Relaxed point defects in Sc2GeO5 (C2/c)

Each is one defect in a periodic cell, named by the atoms that it adds and removes. Nearby atoms may have rearranged, and its site needn't be the most stable one. Unless it was free, the lattice is the bulk crystal's, which may come from another functional.

Ge in place of one O atom (Ge13O59Sc24, charge -1, atomic moments summing to 0.8 μB), loosely relaxed in r2SCAN:
96
Lattice="0 10.4912 0 -0.6478 0 10.6346 10.918 0 0.0022" pbc="T T T"
Ge 7.23 1.113 0.468
O 5.736 2.041 0.477
Ge 1.825 6.478 0.581
O 0.295 7.325 0.553
Sc 3.7 1.575 0.675
Sc 9.184 6.77 0.666
Sc 10.754 1.448 0.756
O 1.76 2.134 0.844
Sc 5.308 6.734 0.753
O 7.24 7.358 0.798
O 8.697 1.883 1.042
O 5.519 4.741 1.193
O 8.86 4.75 1.227
O 3.306 7.202 1.161
O 0.041 9.958 1.223
O 7.088 10.018 1.233
O 3.497 10.052 1.21
O 1.607 4.897 1.38
O 3.78 2.876 2.313
O 9.294 7.968 2.372
O 10.728 2.456 2.638
Ge 5.305 3.709 2.635
Sc 7.271 8.529 2.625
Ge -0.137 8.898 2.638
Sc 1.724 3.297 2.739
Sc 8.812 3.26 2.723
O 5.346 7.743 2.67
Sc 3.429 8.618 2.761
O 6.768 2.754 2.915
O 1.377 8.039 2.966
O 1.858 1.686 4.08
O 5.127 4.746 4.066
O 8.908 4.716 4.118
O 10.48 9.866 4.094
O 7.15 9.952 4.13
O 1.694 4.71 4.232
O 7.377 7.127 4.244
O 3.624 10.057 4.169
Sc -0.186 1.372 4.529
O 8.784 2.022 4.465
O 3.424 7.399 4.503
Sc 6.847 1.495 4.632
Sc 5.329 6.713 4.563
O 4.86 2.034 4.684
Sc 1.503 6.754 4.677
Ge 3.332 1.189 4.899
Ge 8.803 6.304 4.869
O 10.346 7.151 4.88
O -0.06 3.15 5.504
Ge 6.941 9.317 5.797
O 5.469 8.37 5.853
Sc 8.87 3.582 6.004
Sc 5.001 3.766 5.979
Ge 1.534 4.093 5.969
Sc 3.441 8.962 5.984
O 3.034 3.082 6.119
O 6.869 3.071 6.079
O 1.489 8.401 6.118
Sc 10.463 8.966 6.057
O -0.198 0.431 6.497
O 6.553 0.399 6.495
O 5.16 5.733 6.531
O 8.527 5.689 6.528
O 1.81 5.841 6.505
O 8.409 8.621 6.464
O 3.171 0.484 6.554
O 8.746 2.037 7.512
O 3.556 7.794 7.729
Ge 10.424 1.5 7.932
Sc 6.819 1.85 7.893
Ge 0.147 3.824 7.857
Sc 3.081 1.993 7.99
O 4.919 2.803 7.967
Ge 4.986 6.774 7.958
Sc 8.529 7.134 8.029
Sc 1.533 7.216 7.955
O -0.447 7.939 7.987
O 6.486 7.65 8.306
O 6.742 0.448 9.438
O 3.165 0.51 9.41
O 10.257 0.494 9.426
O 4.746 5.769 9.413
O 7.001 3.356 9.496
O 8.651 5.687 9.466
O 1.457 5.834 9.572
O 1.571 8.649 9.577
O 2.987 3.126 9.805
O 8.516 8.349 9.84
Sc 4.964 3.791 9.873
Sc -0.48 9.016 9.871
Sc 6.567 8.915 9.977
Ge 8.436 4.087 10.206
O 4.529 8.49 10.168
Ge 3.035 9.406 10.174
O 9.965 3.22 10.269
Sc 1.126 3.819 10.254

Ge in place of one O atom (Ge13O59Sc24, charge -3, atomic moments summing to 0.8 μB), loosely relaxed in r2SCAN:
96
Lattice="0 10.4912 0 -0.6478 0 10.6346 10.918 0 0.0022" pbc="T T T"
Ge 7.227 1.072 0.45
O 5.724 1.98 0.482
Ge 1.842 6.581 0.498
O 0.214 7.256 0.601
Sc 3.677 1.5 0.654
Sc 10.763 1.457 0.746
Sc 5.302 6.678 0.708
Sc 9.151 6.746 0.669
O 1.752 2.148 0.836
O 7.225 7.337 0.808
O 8.693 1.842 1.046
O 3.545 9.987 1.061
O 5.575 4.69 1.213
O 8.848 4.72 1.212
O -0.019 9.97 1.226
O 7.092 9.988 1.222
O 1.577 4.937 1.31
O 3.342 7.008 1.304
O 3.764 2.86 2.295
O 9.269 7.96 2.381
O 10.727 2.49 2.621
Ge 5.294 3.675 2.64
Sc 7.24 8.519 2.613
Ge 10.751 8.9 2.639
Sc 8.798 3.247 2.707
Sc 1.721 3.373 2.687
O 5.358 7.758 2.677
Sc 3.466 8.633 2.678
O 6.773 2.731 2.918
O 1.38 8.099 2.929
O 1.865 1.761 4.049
O 5.108 4.742 4.039
O 8.887 4.716 4.102
O 10.455 9.902 4.074
O 7.152 9.953 4.129
O 3.591 10.071 4.139
O 1.653 4.757 4.218
O 7.361 7.139 4.272
Sc -0.156 1.409 4.522
O 8.803 2.021 4.455
O 3.428 7.431 4.499
Sc 6.865 1.49 4.633
O 4.881 2.057 4.638
Sc 5.306 6.708 4.602
Sc 1.521 6.818 4.633
Ge 3.349 1.218 4.814
O 10.328 7.167 4.84
Ge 8.795 6.306 4.861
O -0.049 3.159 5.53
O 5.41 8.433 5.844
Ge 6.92 9.306 5.791
Sc 8.888 3.585 5.999
Sc 5.054 3.796 5.978
Ge 1.561 4.202 5.977
O 1.443 8.422 5.986
Sc 10.445 8.979 6.03
O 6.909 3.038 6.077
O 3.065 3.222 6.13
Sc 3.388 9.043 6.057
O 8.398 8.622 6.45
O -0.187 0.446 6.479
O 6.576 0.4 6.491
O 3.167 0.609 6.482
O 5.397 5.678 6.462
O 8.584 5.686 6.524
O 1.864 5.95 6.498
O 8.784 2.049 7.533
Ge 0.142 3.884 7.835
Ge -0.448 1.509 7.927
Sc 6.84 1.839 7.894
Ge 4.815 6.775 7.904
Sc 3.079 2.066 7.964
O 4.95 2.776 7.961
Sc 8.464 7.143 8.026
Sc 1.55 7.36 7.973
O -0.435 8.01 7.989
O 2.88 8.909 8.056
O 6.488 7.612 8.288
O 6.726 0.408 9.417
O 10.293 0.482 9.415
O 2.998 0.614 9.399
O 7.023 3.289 9.51
O 4.911 5.698 9.475
O 8.633 5.672 9.451
O 1.468 5.843 9.519
O 2.994 3.172 9.794
Sc 4.983 3.774 9.892
O 8.488 8.325 9.851
Sc 6.504 8.844 9.936
Sc -0.535 8.995 9.919
Ge 2.985 9.365 9.859
O 1.447 8.404 10.012
O 9.964 3.206 10.246
Sc 1.137 3.85 10.241
Ge 8.44 4.075 10.186
O 4.492 8.445 10.16

Ge in place of one Sc atom (Ge13O60Sc23, charge +1), relaxed in r2SCAN:
96
Lattice="0 10.4912 0 -0.6478 0 10.6346 10.918 0 0.0022" pbc="T T T"
Ge 1.804 6.287 0.387
Ge 7.252 1.142 0.453
O 5.736 2.041 0.459
O 0.324 7.217 0.473
Sc 3.734 1.525 0.665
O 1.759 2.141 0.686
Sc 5.297 6.715 0.75
Sc 9.183 6.803 0.665
Sc 10.736 1.441 0.755
O 7.228 7.376 0.797
O 8.722 1.91 1.052
O 1.647 4.634 1.06
O 3.231 7.025 1.092
O 5.519 4.729 1.219
O 8.971 4.756 1.197
O 0.071 9.976 1.233
O 3.44 9.993 1.184
O 7.063 10.049 1.212
O 3.807 2.779 2.339
O 9.27 8.061 2.345
Sc 1.772 3.267 2.633
O 5.284 7.728 2.649
Sc 7.216 8.564 2.612
O -0.147 2.456 2.652
Sc 8.832 3.313 2.71
Ge 5.291 3.711 2.659
Sc 3.355 8.531 2.696
Ge 10.747 8.974 2.69
O 6.783 2.795 2.952
O 1.313 8.051 2.967
O 1.645 4.747 4.073
O 5.062 4.73 4.097
O 9.009 4.787 4.109
O 3.521 10.012 4.105
O 7.119 10.012 4.124
O 10.536 9.995 4.133
O 1.884 1.868 4.219
O 7.338 7.129 4.216
O 8.83 2.135 4.531
O 3.359 7.365 4.519
Sc -0.163 1.476 4.6
Sc 5.297 6.718 4.568
Sc 1.401 6.809 4.646
Sc 6.871 1.556 4.661
O 4.832 2.045 4.808
Ge 8.8 6.385 4.845
O 10.287 7.319 4.819
Ge 3.346 1.114 4.851
Ge 1.471 4.116 5.757
O 5.435 8.449 5.831
Ge 6.927 9.376 5.795
O -0.018 3.198 5.853
Sc 8.855 3.712 5.987
Sc 3.399 8.931 5.981
O 6.898 3.133 6.126
Sc 4.969 3.784 6.057
O 1.441 8.355 6.133
Sc 10.436 9.047 6.096
O 2.919 3.364 6.405
O 8.395 8.644 6.43
O 3.141 0.498 6.528
O 6.731 0.482 6.533
O 1.276 5.709 6.483
O 8.604 5.746 6.514
O 5.199 5.756 6.532
O -0.194 0.554 6.603
O 8.948 2.475 7.702
O 3.474 7.668 7.665
Sc 6.896 1.954 7.936
Sc 1.431 7.134 7.896
Ge -0.48 1.582 8.029
Sc 3.039 1.967 8.017
O 4.943 2.773 8.01
Ge 4.977 6.777 7.97
Sc 8.501 7.195 8.02
O -0.475 7.999 7.984
O 6.458 7.695 8.293
O 0.976 2.59 8.429
O 3.14 0.473 9.414
O 6.809 0.494 9.427
O 10.238 0.518 9.439
O 1.266 5.48 9.383
O 8.679 5.73 9.42
O 4.746 5.765 9.417
O 7.038 3.396 9.55
O 1.57 8.502 9.563
O 8.514 8.38 9.849
O 2.937 3.216 9.875
Sc 4.968 3.807 9.896
Sc -0.474 9 9.896
Sc 6.549 8.945 9.978
O 10.085 3.272 10.143
Ge 1.101 3.613 10.052
O 4.505 8.458 10.135
Ge 3 9.352 10.146
Ge 8.521 4.139 10.155

Ge in place of one Sc atom (Ge13O60Sc23, charge -1), loosely relaxed in r2SCAN:
96
Lattice="0 10.4912 0 -0.6478 0 10.6346 10.918 0 0.0022" pbc="T T T"
Ge 7.223 1.114 0.489
Ge 1.844 6.369 0.476
O 0.323 7.278 0.482
O 5.756 2.069 0.554
Sc 3.707 1.573 0.652
Sc 5.284 6.722 0.741
Sc 9.203 6.788 0.655
Sc 10.728 1.455 0.756
O 1.743 2.126 0.77
O 7.233 7.354 0.795
O 3.27 7.206 1.112
O 8.674 1.798 1.196
O 5.488 4.746 1.223
O 8.902 4.752 1.201
O 0.078 9.96 1.209
O 3.479 10.021 1.199
O 7.004 9.999 1.203
O 1.611 4.881 1.36
O 9.276 8.042 2.34
O 3.793 2.802 2.355
Sc 1.747 3.33 2.587
Sc 7.228 8.539 2.605
O 10.742 2.483 2.669
Sc 8.82 3.296 2.709
Ge 5.275 3.723 2.661
O 5.309 7.729 2.664
Sc 3.376 8.563 2.704
Ge -0.154 8.958 2.652
O 6.768 2.831 2.999
O 1.331 8.052 2.977
O 5.051 4.739 4.104
O 9.001 4.767 4.114
O 3.556 10.041 4.095
O 7.134 10.011 4.108
O 10.523 9.984 4.085
O 1.868 1.868 4.219
O 1.668 4.745 4.153
O 7.345 7.102 4.208
O 8.818 2.122 4.53
O 3.374 7.364 4.512
Sc -0.167 1.469 4.577
Sc 5.3 6.711 4.565
Sc 6.863 1.564 4.663
Sc 1.419 6.786 4.652
Ge 3.332 1.134 4.844
O 4.826 2.054 4.818
O 10.295 7.276 4.797
Ge 8.801 6.36 4.851
Ge 1.464 4.131 5.824
O 5.447 8.449 5.798
Ge 6.938 9.368 5.775
O -0.023 3.197 5.851
Sc 8.86 3.683 5.987
Sc 3.41 8.943 5.956
Sc 10.432 9.004 6.048
O 6.896 3.128 6.115
Sc 4.959 3.778 6.077
O 1.453 8.397 6.069
O 2.92 3.369 6.446
O 8.386 8.593 6.396
O -0.337 0.481 6.512
O 3.164 0.474 6.507
O 6.736 0.463 6.53
O 1.27 5.737 6.54
O 8.604 5.725 6.52
O 5.203 5.757 6.534
O 8.928 2.421 7.648
O 3.521 7.716 7.638
Sc 6.889 1.941 7.939
Sc 1.476 7.241 7.935
Ge 10.381 1.459 7.992
Sc 3.058 1.899 8.036
O 4.978 2.765 7.967
Ge 4.982 6.777 7.976
Sc 8.515 7.181 8.026
O 10.427 8.007 7.963
O 1.027 2.213 8.28
O 6.469 7.697 8.273
O 3.365 0.473 9.449
O 10.094 0.452 9.42
O 8.671 5.689 9.42
O 4.799 5.755 9.415
O 1.554 8.802 9.441
O 6.786 0.487 9.451
O 6.973 3.362 9.549
O 1.642 6.003 9.455
O 3.04 3.09 9.822
O 8.497 8.347 9.841
Ge 1.06 3.63 9.861
Sc 4.943 3.775 9.891
Sc -0.473 9.004 9.888
Sc 6.547 8.927 9.975
O 9.818 3.044 10.128
O 4.512 8.426 10.112
Ge 8.444 4.102 10.167
Ge 3.039 9.382 10.167
